Relaxed crystal structures

Cd3In2Te6 (R3), relaxed in r2SCAN+rVV10:
{"group": "R3", "cell": {"a": 7.801, "c": 22.1}, "sites": [["Cd", "9b", 0.0035, 0.3085, 0], ["In", "3a", 0, 0, 0.1643], ["In", "3a", 0, 0, 0.4978], ["Te", "3a", 0, 0, 0.2919], ["Te", "3a", 0, 0, 0.6254], ["Te", "3a", 0, 0, 0.9394], ["Te", "9b", 0.0007, 0.3102, 0.7937]]}

Cs3CdTe3 (C2/m), relaxed in PBEsol:
{"group": "C2/m", "cell": {"a": 13.96, "b": 4.979, "c": 18.1, "beta": 106.31}, "sites": [["Cs", "4i", 0.025, 0, 0.2303], ["Cs", "4i", 0.184, 0, 0.0888], ["Cs", "4i", 0.4031, 0, 0.3951], ["Cd", "4i", 0.2892, 0, 0.5923], ["Te", "4i", 0.1272, 0, 0.4485], ["Te", "4i", 0.2566, 0, 0.7355], ["Te", "4i", 0.4562, 0, 0.0597]]}

Cs2Cd3Te4 (Ibam), relaxed in PBEsol:
{"group": "Ibam", "cell": {"a": 6.699, "b": 13.112, "c": 15.293}, "sites": [["Cs", "8j", 0.2314, 0.3772, 0], ["Cd", "4a", 0, 0, 0.25], ["Cd", "8g", 0, 0.2713, 0.25], ["Te", "16k", 0.2254, 0.8694, 0.3599]]}
